Relaxed point defects in Ag2MgSiSe3S (Cm)

Each is one defect in a periodic cell, named by the atoms that it adds and removes. Nearby atoms may have rearranged, and its site needn't be the most stable one. Unless it was free, the lattice is the bulk crystal's, which may come from another functional.

As in place of one Se atom (Ag12AsMg6S6Se17Si6, charge +1), loosely relaxed in r2SCAN:
48
Lattice="3.9656 8.0941 -5.9898 4.0334 8.0941 5.9865 7.999 -8.0941 -0.0033" pbc="T T T"
S 11.838 -0.182 -4.621
S 7.767 4.046 -4.367
Mg 10 4.33 -3.352
Si 10.22 0.001 -3.243
Mg 5.87 7.98 -3.212
Mg 6.023 -0.023 -3.006
Si 6.11 4.043 -3.019
As 10.588 2.052 -2.052
Se 5.165 10.253 -1.929
Se 10.094 -1.735 -1.753
Se 13.853 5.768 -1.753
Se 2.023 1.805 -1.679
Se 6.011 5.888 -1.675
Se 10.006 6.328 -1.715
Se 9.79 10.021 -1.732
Se 6.018 -2.213 -1.631
Se 6.325 2.205 -1.63
Ag 8.65 1.985 -0.214
Ag 4.163 2.101 -0.165
Ag 8.09 -1.33 -0.15
Ag 11.838 10.245 -0.091
Ag 7.925 13.965 -0.148
Ag 7.973 -6.154 0.039
Ag 3.985 -2.096 0.043
Ag 4.005 5.71 0.039
Ag 8.013 6.089 0.023
Ag 11.942 6.001 0.104
Ag 11.425 1.982 0.404
Ag 8.449 9.846 0.406
Se 8.17 -3.766 1.153
Se 4.188 0.051 1.551
Se 8.235 3.98 1.575
Se 4.222 7.923 1.602
Se 12.282 8.186 1.565
S 7.797 0.221 1.727
S 3.657 3.856 1.701
S 11.808 4.077 1.746
Se 8.229 12.08 1.693
S 7.853 7.933 1.775
Si 9.782 -4.02 2.718
Mg 5.899 4.079 2.827
Si 6.021 0.068 2.925
Mg 9.955 -0.037 2.956
Si 10.05 4.053 2.984
Mg 13.957 4.051 3.005
Si 6.07 8.051 2.97
Se 10.003 2.193 4.316
Se 6.04 6.191 4.292

As in place of one Se atom (Ag12AsMg6S6Se17Si6, charge -1), relaxed in r2SCAN:
48
Lattice="3.9656 8.0941 -5.9898 4.0334 8.0941 5.9865 7.999 -8.0941 -0.0033" pbc="T T T"
S 11.785 -0.039 -4.352
S 7.752 4.089 -4.383
Mg 9.948 4.026 -3.137
Si 6.028 4.065 -3.103
Mg 5.917 8.148 -3.11
Si 10.052 0.068 -3.026
Se 10.026 -1.878 -1.759
Se 6.005 5.919 -1.757
Se 13.992 5.916 -1.751
Se 5.972 -2.189 -1.732
Se 1.979 1.818 -1.718
As 9.989 1.913 -1.727
Se 6.04 2.249 -1.724
Se 9.942 6.241 -1.734
Se 10.027 9.93 -1.687
Se 6.006 10.35 -1.723
Ag 8.016 -1.805 -0.086
Ag 11.859 2.124 -0.067
Ag 4.01 2.242 -0.074
Ag 3.983 -2.057 0.028
Ag 8.177 1.692 -0.027
Ag 3.994 5.922 -0.024
Ag 11.964 5.887 -0.046
Ag 7.965 6.136 0.043
Ag 7.992 9.947 -0.013
Ag 7.962 14.255 -0.009
Ag 7.985 -6.199 0.056
Ag 12.021 10.187 0.078
Se 8.259 -3.99 1.485
Se 4.218 0.086 1.543
Se 8.219 3.97 1.532
Se 12.243 8.015 1.522
Se 4.258 8.104 1.511
Se 8.207 12.112 1.527
S 7.796 -0.038 1.709
S 11.804 4.023 1.664
S 3.85 4.061 1.672
S 7.838 8.073 1.674
Si 6.041 0.002 2.938
Mg 10.007 0.039 2.858
Mg 6.008 4.029 2.907
Mg 13.968 4.026 2.885
Si 2.075 4.072 2.888
Si 10.055 4.054 2.905
Si 6.072 8.076 2.905
Mg 10.034 8.131 2.884
Se 10.035 2.221 4.279
Se 6.033 6.242 4.268

As in place of one Se atom (Ag32AsMg16S16Se47Si16, atomic moments summing to 0.6 μB), relaxed in r2SCAN:
128
Lattice="-15.998 0 0.0066 0 -16.1882 0 -7.9312 -8.0941 11.9797" pbc="T T T"
Ag -0.024 -14.332 0.006
Ag -4.029 -14.118 0.005
Ag -12.012 -10.408 0.027
Ag -8.018 -10.101 0.036
Ag -8.017 -6.226 0.016
Ag -12.038 -5.997 0.036
Ag -12.022 -2.13 0.028
Ag -8.032 -1.856 0.031
Se -3.766 -16.292 1.443
Se -15.697 -12.071 1.4
S -4.202 -12.106 1.545
Se -11.747 -8.165 1.513
Se -3.741 -8.055 1.511
Se -15.733 -4.087 1.478
Se -7.744 -4.041 1.512
S -16.152 -16.262 1.588
Se -11.751 -16.149 1.551
Se -7.759 -12.226 1.581
S -12.161 -4.05 1.65
S -8.153 -16.16 1.712
S -16.154 -8.073 1.694
S -8.165 -8.135 1.651
S -4.166 -4.067 1.664
S -12.163 -12.212 1.758
Mg -1.982 -11.972 2.675
Si -1.919 -16.208 2.82
Mg -1.964 -4.045 2.844
Mg -14.022 -16.17 2.878
Si -9.918 -16.176 2.931
Mg -5.942 -16.179 2.891
Si -13.974 -12.131 2.906
Si -5.872 -12.145 2.886
Si -17.919 -8.055 2.917
Mg -13.97 -8.078 2.893
Si -9.915 -8.105 2.894
Mg -5.984 -8.079 2.864
Si -13.92 -4.042 2.882
Mg -9.986 -4.027 2.868
Si -5.917 -4.041 2.901
Mg -9.981 -12.141 2.961
As -17.972 -14.211 3.996
Se -13.983 -18.386 4.236
Se -17.961 -18.035 4.215
Se -5.939 -10.296 4.23
Se -17.973 -9.907 4.242
Se -9.974 -6.246 4.226
Se -5.963 -18.391 4.261
Se -9.975 -18.025 4.273
Se -9.977 -14.355 4.332
Se -14.204 -13.967 4.292
Se -5.729 -13.969 4.293
Se -14.021 -10.293 4.262
Se -9.97 -9.917 4.291
Se -17.983 -6.217 4.266
Se -13.967 -5.872 4.257
Se -5.982 -5.884 4.255
Ag -12.143 -14.353 5.867
Ag -7.849 -14.068 5.857
Ag -16.013 -18.344 5.966
Ag -7.981 -18.345 5.99
Ag -12.017 -18.09 5.983
Ag -3.951 -18.083 5.964
Ag -19.515 -14.344 5.969
Ag -16.427 -14.114 5.967
Ag -16.031 -10.3 6.019
Ag -7.951 -10.321 5.958
Ag -12.033 -10.035 5.972
Ag -3.984 -10.05 5.995
Ag -11.981 -6.251 5.967
Ag -4.018 -6.19 5.995
Ag -8.008 -5.969 5.978
Ag -15.993 -5.94 5.982
Se -11.707 -20.25 7.487
Se -19.71 -20.219 7.513
Se -15.734 -16.188 7.5
Se -7.688 -16.172 7.494
Se -19.718 -12.169 7.543
Se -11.724 -12.196 7.462
Se -15.723 -8.097 7.487
Se -7.707 -8.125 7.482
S -16.133 -20.226 7.649
S -8.129 -20.24 7.639
S -20.099 -16.181 7.641
S -12.148 -16.176 7.633
S -8.123 -12.195 7.614
S -20.123 -8.102 7.63
S -12.135 -8.118 7.636
S -16.154 -12.19 7.662
Mg -13.942 -20.228 8.845
Mg -9.949 -16.173 8.828
Si -9.885 -12.159 8.836
Mg -13.951 -12.143 8.843
Mg -9.947 -8.062 8.842
Si -17.877 -20.228 8.895
Si -9.88 -20.228 8.878
Mg -5.956 -20.208 8.858
Si -21.853 -16.171 8.878
Mg -17.947 -16.176 8.896
Si -13.896 -16.179 8.874
Si -17.888 -12.133 8.927
Mg -5.97 -12.124 8.865
Mg -17.953 -8.087 8.862
Si -13.89 -8.096 8.87
Si -5.875 -8.085 8.865
Se -21.95 -22.426 10.22
Se -13.927 -22.438 10.218
Se -17.947 -22.073 10.247
Se -9.932 -22.061 10.243
Se -9.947 -18.37 10.217
Se -21.896 -18.007 10.246
Se -13.968 -18.023 10.224
Se -21.915 -14.336 10.24
Se -13.955 -14.341 10.233
Se -9.942 -13.98 10.222
Se -9.954 -10.304 10.173
Se -21.905 -9.917 10.238
Se -13.977 -9.938 10.22
Se -17.933 -18.4 10.269
Se -17.94 -13.971 10.287
Se -17.935 -10.278 10.263
Ag -15.95 -22.441 11.928
Ag -11.997 -18.256 11.925
Ag -7.951 -17.94 11.895
Ag -7.955 -14.383 11.913
Ag -11.971 -14.015 11.933
Ag -11.976 -10.38 11.881
Ag -7.974 -10.058 11.883
Ag -19.988 -22.11 11.95
